Relaxed crystal structures

Ni2GaSi (P21), relaxed in r2SCAN:
{"group": "P2_1", "cell": {"a": 4.552, "b": 4.508, "c": 4.533, "beta": 88.12}, "sites": [["Ni", "2a", 0.1543, 0.145, 0.906], ["Ni", "2a", 0.3686, 0.8614, 0.3856], ["Ga", "2a", 0.8506, 0.8545, 0.5909], ["Si", "2a", 0.6574, 0.1619, 0.0939]]}

Co6ZnGa5 (P-3m1), relaxed in r2SCAN:
{"group": "P-3m1", "cell": {"a": 4.042, "c": 9.909}, "sites": [["Zn", "1a", 0, 0, 0], ["Ga", "1b", 0, 0, 0.5], ["Ga", "2d", "1/3", "2/3", 0.8377], ["Ga", "2d", "1/3", "2/3", 0.3334], ["Co", "2d", "1/3", "2/3", 0.0867], ["Co", "2d", "1/3", "2/3", 0.5834], ["Co", "2c", 0, 0, 0.253]]}

CoNi3GaGe3 (R3), relaxed in r2SCAN:
{"group": "R3", "cell": {"a": 6.492, "c": 8.114}, "sites": [["Co", "3a", 0, 0, 0.14], ["Ni", "9b", 0.0777, 0.6492, 0.2794], ["Ga", "3a", 0, 0, 0.8403], ["Ge", "9b", 0.2779, 0.0465, 0.3791]]}

CoNi3GaGe3 (Pm), relaxed in r2SCAN:
{"group": "Pm", "cell": {"a": 5.429, "b": 3.246, "c": 5.985, "beta": 90.19}, "sites": [["Co", "1a", 0.005, 0, 0.19], ["Ni", "1b", 0.5055, 0.5, 0.6929], ["Ni", "1b", 0.9961, 0.5, 0.8104], ["Ni", "1a", 0.5127, 0, 0.2996], ["Ga", "1a", 0.1967, 0, 0.5723], ["Ge", "1b", 0.3093, 0.5, 0.0734], ["Ge", "1b", 0.8198, 0.5, 0.4281], ["Ge", "1a", 0.6974, 0, 0.9216]]}

Ni16CuGa15 (Fm-3m), relaxed in r2SCAN:
{"group": "Fm-3m", "cell": {"a": 11.491}, "sites": [["Cu", "4a", 0, 0, 0], ["Ga", "4b", 0.5, 0.5, 0.5], ["Ga", "8c", 0.25, 0.25, 0.25], ["Ga", "24d", 0, 0.25, 0.25], ["Ga", "24e", 0.2442, 0, 0], ["Ni", "32f", 0.1271, 0.1271, 0.1271], ["Ni", "32f", 0.3759, 0.3759, 0.3759]]}

Ni2GaSi (P-6m2), relaxed in r2SCAN:
{"group": "P-6m2", "cell": {"a": 4.793, "c": 8.01}, "sites": [["Ni", "6n", 0.4989, 0.5011, 0.2441], ["Si", "2g", 0, 0, 0.2512], ["Si", "1c", "1/3", "2/3", 0], ["Ga", "1e", "2/3", "1/3", 0], ["Ga", "1d", "1/3", "2/3", 0.5], ["Ga", "1f", "2/3", "1/3", 0.5]]}

Ni2GaSi (P-6m2), relaxed in r2SCAN:
{"group": "P-6m2", "cell": {"a": 4.897, "c": 7.602}, "sites": [["Ni", "6n", 0.5013, 0.4987, 0.2567], ["Ga", "2g", 0, 0, 0.2497], ["Ga", "1c", "1/3", "2/3", 0], ["Si", "1e", "2/3", "1/3", 0], ["Si", "1d", "1/3", "2/3", 0.5], ["Si", "1f", "2/3", "1/3", 0.5]]}

MnNi8Ga7 (Pmmm), relaxed in r2SCAN:
{"group": "Pmmm", "cell": {"a": 4.061, "b": 8.137, "c": 5.793}, "sites": [["Mn", "1a", 0, 0, 0], ["Ga", "1c", 0, 0, 0.5], ["Ga", "1e", 0, 0.5, 0], ["Ga", "1g", 0, 0.5, 0.5], ["Ga", "2o", 0.5, 0.2401, 0], ["Ga", "2p", 0.5, 0.2534, 0.5], ["Ni", "4u", 0, 0.2555, 0.2527], ["Ni", "2s", 0.5, 0, 0.2627], ["Ni", "2t", 0.5, 0.5, 0.2436]]}

Ni16CuGa7Al8 (Cmm2), relaxed in r2SCAN:
{"group": "Cmm2", "cell": {"a": 8.086, "b": 11.499, "c": 8.091}, "sites": [["Cu", "2a", 0, 0, -0.0035], ["Ga", "2b", 0, 0.5, -0.0031], ["Ga", "4e", 0, 0.2437, -0.0035], ["Ni", "8f", 0.2552, 0.1278, 0.0009], ["Ga", "4d", 0.2451, 0, 0.247], ["Ga", "4c", 0.25, 0.25, 0.2547], ["Ni", "4e", 0, 0.1267, 0.2524], ["Ni", "4e", 0, 0.3756, 0.2489], ["Al", "2a", 0, 0, 0.5006], ["Al", "2b", 0, 0.5, 0.5014], ["Al", "4e", 0, 0.2504, 0.5009], ["Ni", "8f", 0.2504, 0.1234, 0.5012], ["Al", "4d", 0.2459, 0, 0.7542], ["Al", "4c", 0.25, 0.25, 0.7477], ["Ni", "4e", 0, 0.126, 0.7449], ["Ni", "4e", 0, 0.375, 0.7497]]}

Ni18ZnGa11Al6 (Pm), relaxed in r2SCAN:
{"group": "Pm", "cell": {"a": 8.102, "b": 8.655, "c": 6.405, "beta": 108.41}, "sites": [["Zn", "1a", -0.0008, 0, -0.0046], ["Ga", "1a", 0.499, 0, -0.0051], ["Ga", "2c", -0.0011, 0.3293, -0.0056], ["Ga", "2c", 0.499, 0.3341, -0.0054], ["Ni", "2c", 0.254, 0.1687, 0.0028], ["Ni", "2c", 0.7476, 0.1687, 0.0007], ["Ni", "1b", 0.2492, 0.5, 0.0016], ["Ni", "1b", 0.7522, 0.5, 0.0015], ["Ga", "1a", 0.3308, 0, 0.3346], ["Ga", "1a", 0.8368, 0, 0.3326], ["Ga", "2c", 0.3352, 0.3333, 0.3378], ["Ga", "2c", 0.8342, 0.3342, 0.3369], ["Ni", "2c", 0.0842, 0.1693, 0.3355], ["Ni", "2c", 0.5832, 0.1653, 0.3312], ["Ni", "1b", 0.0828, 0.5, 0.3286], ["Ni", "1b", 0.5827, 0.5, 0.3307], ["Al", "1a", 0.1656, 0, 0.6697], ["Al", "1a", 0.6694, 0, 0.6681], ["Al", "2c", 0.167, 0.3338, 0.6667], ["Al", "2c", 0.6667, 0.3332, 0.6657], ["Ni", "2c", 0.4168, 0.1656, 0.6656], ["Ni", "2c", 0.9154, 0.1677, 0.6609], ["Ni", "1b", 0.4169, 0.5, 0.6655], ["Ni", "1b", 0.9171, 0.5, 0.6685]]}

Ni18ZnGa11Al6 (P-62m), relaxed in r2SCAN:
{"group": "P-62m", "cell": {"a": 8.488, "c": 7.965}, "sites": [["Zn", "1a", 0, 0, 0], ["Ga", "1b", 0, 0, 0.5], ["Ga", "2c", "1/3", "2/3", 0], ["Ga", "2d", "1/3", "2/3", 0.5], ["Ga", "3f", 0.3284, 0, 0], ["Ga", "3g", 0.3353, 0, 0.5], ["Al", "6i", 0.6675, 0, 0.2482], ["Ni", "6i", 0.1668, 0, 0.2531], ["Ni", "12l", 0.5001, 0.1665, 0.2494]]}
